Relaxed structures: P63mc GaN(10-10) on R-3c NaNO3(10-14)

5 cells of GaN(10-10) on 2 of NaNO3(10-14), with [0001] along [1-210]; the film is strained by −1.0% and −2.9% in the plane and +1.2% along its normal. The learned potential PET-MAD placed the film on the substrate, for up to three pairs of terminations. DFT then relaxed up to 6 Å on each side of the interface, with the rest of the substrate held and the rest of the film rigid, and the same atoms of each slab alone.

The interface (70 Ga, 98 N, 28 Na and 84 O atoms), relaxed in r2SCAN+rVV10:
280
Lattice="5.0344 0 0 0 15.7597 0 0 0 51.84" pbc="T T F"
O 3.165 1.678 6.559
O 1.847 5.631 6.55
O 3.165 9.557 6.559
O 1.847 13.511 6.55
O 1.252 2.44 7.217
O 3.764 6.378 7.216
O 1.252 10.32 7.217
O 3.764 14.258 7.216
N 2.507 2.457 7.258
N 2.509 6.4 7.257
N 2.507 10.337 7.258
N 2.509 14.279 7.257
Na 5.019 0.474 7.356
Na 0.002 4.418 7.351
Na 5.019 8.354 7.356
Na 0.002 12.298 7.351
O 3.083 3.282 8.013
O 1.935 7.218 8.021
O 3.083 11.162 8.013
O 1.935 15.098 8.021
O 4.383 0.909 9.564
O 0.644 4.844 9.561
O 4.383 8.789 9.564
O 0.644 12.724 9.561
O 1.242 1.679 10.274
N 5.027 1.691 10.295
Na 2.523 3.64 10.284
N 0.001 5.628 10.292
O 3.786 5.618 10.27
Na 2.505 7.581 10.285
O 1.242 9.559 10.274
N 5.027 9.57 10.295
Na 2.523 11.52 10.284
N 0.001 13.508 10.292
O 3.786 13.498 10.27
Na 2.505 15.461 10.285
O 4.421 2.486 11.043
O 0.608 6.421 11.041
O 4.421 10.365 11.043
O 0.608 14.301 11.041
O 3.146 0.12 12.539
O 1.888 4.06 12.539
O 3.146 8 12.539
O 1.888 11.94 12.539
O 1.259 0.924 13.275
N 2.517 0.924 13.275
Na 0 2.894 13.275
N 2.517 4.864 13.275
O 3.776 4.864 13.275
Na 0 6.833 13.275
O 1.259 8.803 13.275
N 2.517 8.803 13.275
Na 0 10.773 13.275
N 2.517 12.743 13.275
O 3.776 12.743 13.275
Na 0 14.713 13.275
O 3.146 1.728 14.01
O 1.888 5.667 14.01
O 3.146 9.607 14.01
O 1.888 13.547 14.01
O 0.629 3.336 15.482
O 4.405 7.276 15.482
O 0.629 11.216 15.482
O 4.405 15.156 15.482
N 0 0.2 16.218
O 1.258 0.2 16.218
Na 2.517 2.17 16.218
N 0 4.14 16.218
O 3.776 4.14 16.218
Na 2.517 6.11 16.218
N 0 8.08 16.218
O 1.258 8.08 16.218
Na 2.517 10.05 16.218
N 0 12.02 16.218
O 3.776 12.02 16.218
Na 2.517 13.99 16.218
O 4.405 1.004 16.954
O 0.629 4.944 16.954
O 4.405 8.884 16.954
O 0.629 12.824 16.954
O 1.888 2.613 18.426
O 3.146 6.553 18.426
O 1.888 10.493 18.426
O 3.146 14.433 18.426
Na 0 1.447 19.161
N 2.517 3.417 19.161
O 3.776 3.417 19.161
Na 0 5.387 19.161
O 1.259 7.357 19.161
N 2.517 7.357 19.161
Na 0 9.327 19.161
N 2.517 11.297 19.161
O 3.776 11.297 19.161
Na 0 13.267 19.161
O 1.259 15.236 19.161
N 2.517 15.236 19.161
O 3.146 0.281 19.897
O 1.888 4.221 19.897
O 3.146 8.161 19.897
O 1.888 12.101 19.897
O 0.792 1.975 21.41
O 0.739 9.775 21.355
O 4.482 13.576 21.386
O 4.527 5.844 21.473
O 3.836 10.55 21.948
O 3.898 2.729 22.035
N 0.075 14.437 22.048
O 1.328 14.456 22.005
Na 2.575 0.677 22.147
N 0.042 10.521 22.082
Na 2.524 12.485 22.094
N 0.106 2.701 22.163
Na 2.587 4.599 22.155
N 0.104 6.648 22.206
Na 2.556 8.597 22.177
O 1.351 6.559 22.335
O 4.494 15.264 22.742
O 4.529 7.557 22.807
O 0.596 11.243 22.942
O 0.657 3.401 23.05
O 3.096 13.272 24.28
O 1.277 0.892 24.424
O 3.391 1.361 24.357
O 3.593 5.404 24.47
O 3.186 9.592 24.471
O 0.972 13.4 24.698
N 2.272 1.448 24.898
N 2.14 13.714 24.935
O 1.102 9.419 25.061
N 2.195 9.989 25.105
N 2.664 5.7 25.245
Na 4.659 7.664 25.19
Na 4.639 11.507 25.223
Na 4.623 15.262 25.398
Na 4.58 3.208 25.512
O 2.395 6.889 25.515
O 1.984 4.77 25.766
O 2.327 11.052 25.817
O 2.185 2.171 25.942
O 2.388 14.542 25.891
N 4.71 1.591 27.577
N 4.683 4.704 27.575
N 4.729 7.872 27.569
N 4.753 11.06 27.592
N 4.758 14.217 27.61
Ga 1.502 1.609 27.818
Ga 1.482 4.74 27.792
Ga 1.545 11.049 27.782
Ga 1.55 14.221 27.801
Ga 1.499 7.867 27.877
Ga 4.173 0.026 28.511
Ga 4.136 3.15 28.525
Ga 4.154 6.284 28.478
N 2.259 9.456 28.537
Ga 4.185 9.478 28.458
N 2.264 12.627 28.545
Ga 4.191 12.638 28.483
N 2.251 0.04 28.576
N 2.214 3.183 28.594
N 2.233 6.299 28.58
Ga 1.628 0.019 30.437
N 4.746 0.02 30.404
Ga 1.616 3.17 30.445
N 4.734 3.165 30.407
Ga 1.622 6.31 30.449
N 4.739 6.316 30.381
Ga 1.634 9.475 30.429
N 4.75 9.465 30.371
Ga 1.638 12.626 30.419
N 4.754 12.624 30.39
Ga 4.159 1.589 31.339
Ga 4.159 4.744 31.334
N 2.236 7.897 31.342
Ga 4.166 7.895 31.323
N 2.245 11.047 31.339
Ga 4.175 11.046 31.32
N 2.241 14.198 31.344
Ga 4.17 14.197 31.329
N 2.234 1.594 31.352
N 2.234 4.743 31.357
Ga 1.641 1.59 33.187
N 4.75 1.593 33.181
Ga 1.641 4.742 33.187
N 4.75 4.745 33.181
Ga 1.641 7.894 33.187
N 4.75 7.897 33.181
Ga 1.641 11.046 33.187
N 4.75 11.049 33.181
Ga 1.641 14.198 33.187
N 4.75 14.201 33.181
N 2.233 0.016 34.133
Ga 4.159 0.017 34.127
N 2.233 3.167 34.133
Ga 4.159 3.169 34.127
N 2.233 6.319 34.133
Ga 4.159 6.321 34.127
N 2.233 9.471 34.133
Ga 4.159 9.473 34.127
N 2.233 12.623 34.133
Ga 4.159 12.624 34.127
Ga 1.641 0.014 35.977
N 4.75 0.017 35.971
Ga 1.641 3.166 35.977
N 4.75 3.169 35.971
Ga 1.641 6.318 35.977
N 4.75 6.321 35.971
Ga 1.641 9.47 35.977
N 4.75 9.473 35.971
Ga 1.641 12.622 35.977
N 4.75 12.625 35.971
N 2.233 1.592 36.922
Ga 4.159 1.593 36.917
N 2.233 4.744 36.922
Ga 4.159 4.745 36.917
N 2.233 7.895 36.922
Ga 4.159 7.897 36.917
N 2.233 11.047 36.922
Ga 4.159 11.048 36.917
N 2.233 14.199 36.922
Ga 4.159 14.2 36.917
Ga 1.641 1.59 38.766
N 4.75 1.593 38.761
Ga 1.641 4.742 38.766
N 4.75 4.745 38.761
Ga 1.641 7.894 38.766
N 4.75 7.897 38.761
Ga 1.641 11.046 38.766
N 4.75 11.049 38.761
Ga 1.641 14.198 38.766
N 4.75 14.201 38.761
N 2.233 0.016 39.712
Ga 4.159 0.017 39.707
N 2.233 3.167 39.712
Ga 4.159 3.169 39.707
N 2.233 6.319 39.712
Ga 4.159 6.321 39.707
N 2.233 9.471 39.712
Ga 4.159 9.473 39.707
N 2.233 12.623 39.712
Ga 4.159 12.624 39.707
N 4.757 0.015 41.548
N 4.757 3.167 41.548
N 4.757 6.319 41.548
N 4.757 9.47 41.548
N 4.757 12.622 41.548
Ga 1.652 0.014 41.565
Ga 1.652 3.166 41.565
Ga 1.652 6.318 41.565
Ga 1.652 9.47 41.565
Ga 1.652 12.622 41.565
Ga 4.141 1.591 42.443
Ga 4.141 4.743 42.443
Ga 4.141 7.895 42.443
Ga 4.141 11.047 42.443
Ga 4.141 14.199 42.443
N 2.225 1.59 42.504
N 2.225 4.742 42.504
N 2.225 7.894 42.504
N 2.225 11.046 42.504
N 2.225 14.198 42.504
N 4.769 1.59 44.333
N 4.769 4.742 44.333
N 4.769 7.894 44.333
N 4.769 11.045 44.333
N 4.769 14.197 44.333
Ga 1.65 1.589 44.424
Ga 1.65 4.741 44.424
Ga 1.65 7.893 44.424
Ga 1.65 11.045 44.424
Ga 1.65 14.197 44.424
Ga 3.992 0.014 45.004
Ga 3.992 3.166 45.004
Ga 3.992 6.318 45.004
Ga 3.992 9.47 45.004
Ga 3.992 12.621 45.004
N 2.209 0.013 45.291
N 2.209 3.165 45.291
N 2.209 6.317 45.291
N 2.209 9.469 45.291
N 2.209 12.621 45.291

The strained slab of P63mc GaN(10-10) alone (70 Ga and 70 N atoms), relaxed in r2SCAN+rVV10:
140
Lattice="5.0344 0 0 0 15.7597 0 0 0 30.72" pbc="T T F"
N 4.791 1.648 6.52
N 4.791 4.8 6.52
N 4.791 7.952 6.52
N 4.791 11.104 6.52
N 4.791 14.256 6.52
Ga 1.541 1.648 6.787
Ga 1.541 4.8 6.787
Ga 1.541 7.952 6.787
Ga 1.541 11.104 6.787
Ga 1.541 14.256 6.787
Ga 4.23 0.072 7.375
Ga 4.23 3.224 7.375
Ga 4.23 6.376 7.375
Ga 4.23 9.528 7.375
Ga 4.23 12.68 7.375
N 2.313 0.072 7.473
N 2.313 3.224 7.473
N 2.313 6.376 7.473
N 2.313 9.528 7.473
N 2.313 12.68 7.473
N 4.802 0.072 9.305
N 4.802 3.224 9.305
N 4.802 6.377 9.305
N 4.802 9.528 9.305
N 4.802 12.68 9.305
Ga 1.681 0.072 9.36
Ga 1.681 3.224 9.36
Ga 1.681 6.376 9.36
Ga 1.681 9.528 9.36
Ga 1.681 12.68 9.36
Ga 4.227 1.649 10.239
Ga 4.227 4.801 10.239
Ga 4.226 7.952 10.239
Ga 4.226 11.104 10.239
Ga 4.226 14.256 10.239
N 2.297 1.648 10.261
N 2.297 4.8 10.261
N 2.297 7.952 10.261
N 2.297 11.104 10.261
N 2.297 14.256 10.261
Ga 1.698 1.647 12.101
N 4.806 1.65 12.096
Ga 1.698 4.799 12.101
N 4.806 4.802 12.096
Ga 1.698 7.951 12.101
N 4.806 7.954 12.096
Ga 1.698 11.103 12.101
N 4.806 11.106 12.096
Ga 1.698 14.255 12.101
N 4.806 14.258 12.096
N 2.289 0.073 13.047
Ga 4.215 0.074 13.042
N 2.289 3.225 13.047
Ga 4.215 3.226 13.042
N 2.289 6.377 13.047
Ga 4.215 6.378 13.042
N 2.289 9.528 13.047
Ga 4.215 9.53 13.042
N 2.289 12.68 13.047
Ga 4.215 12.682 13.042
Ga 1.698 0.071 14.891
N 4.806 0.074 14.886
Ga 1.698 3.224 14.891
N 4.806 3.226 14.886
Ga 1.698 6.375 14.891
N 4.806 6.378 14.886
Ga 1.698 9.527 14.891
N 4.806 9.53 14.886
Ga 1.698 12.679 14.891
N 4.806 12.682 14.886
N 2.289 1.649 15.837
Ga 4.215 1.65 15.832
N 2.289 4.801 15.837
Ga 4.215 4.802 15.832
N 2.289 7.952 15.837
Ga 4.215 7.954 15.832
N 2.289 11.104 15.837
Ga 4.215 11.106 15.832
N 2.289 14.256 15.837
Ga 4.215 14.258 15.832
Ga 1.698 1.647 17.681
N 4.806 1.65 17.675
Ga 1.698 4.799 17.681
N 4.806 4.802 17.675
Ga 1.698 7.951 17.681
N 4.806 7.954 17.675
Ga 1.698 11.103 17.681
N 4.806 11.106 17.675
Ga 1.698 14.255 17.681
N 4.806 14.258 17.675
N 2.289 0.073 18.627
Ga 4.215 0.074 18.621
N 2.289 3.225 18.627
Ga 4.215 3.226 18.621
N 2.289 6.377 18.627
Ga 4.215 6.378 18.621
N 2.289 9.528 18.627
Ga 4.215 9.53 18.621
N 2.289 12.68 18.627
Ga 4.215 12.682 18.621
Ga 1.708 0.071 20.48
N 4.814 0.072 20.462
Ga 1.708 3.223 20.48
N 4.814 3.224 20.462
Ga 1.708 6.375 20.48
N 4.814 6.376 20.462
Ga 1.708 9.527 20.48
N 4.814 9.527 20.462
Ga 1.708 12.679 20.48
N 4.814 12.679 20.462
N 2.281 1.647 21.419
Ga 4.197 1.648 21.358
N 2.281 4.799 21.419
Ga 4.197 4.8 21.358
N 2.281 7.951 21.419
Ga 4.197 7.952 21.358
N 2.281 11.103 21.419
Ga 4.197 11.104 21.358
N 2.281 14.255 21.419
Ga 4.197 14.256 21.358
N 4.826 1.647 23.247
N 4.826 4.799 23.247
N 4.826 7.951 23.247
N 4.826 11.103 23.247
N 4.826 14.255 23.247
Ga 1.706 1.647 23.339
Ga 1.706 4.798 23.339
Ga 1.706 7.95 23.339
Ga 1.706 11.102 23.339
Ga 1.706 14.254 23.339
Ga 4.048 0.071 23.918
Ga 4.048 3.223 23.918
Ga 4.048 6.375 23.918
Ga 4.048 9.527 23.918
Ga 4.048 12.679 23.918
N 2.265 0.07 24.205
N 2.265 3.222 24.205
N 2.265 6.374 24.205
N 2.265 9.526 24.205
N 2.265 12.678 24.205
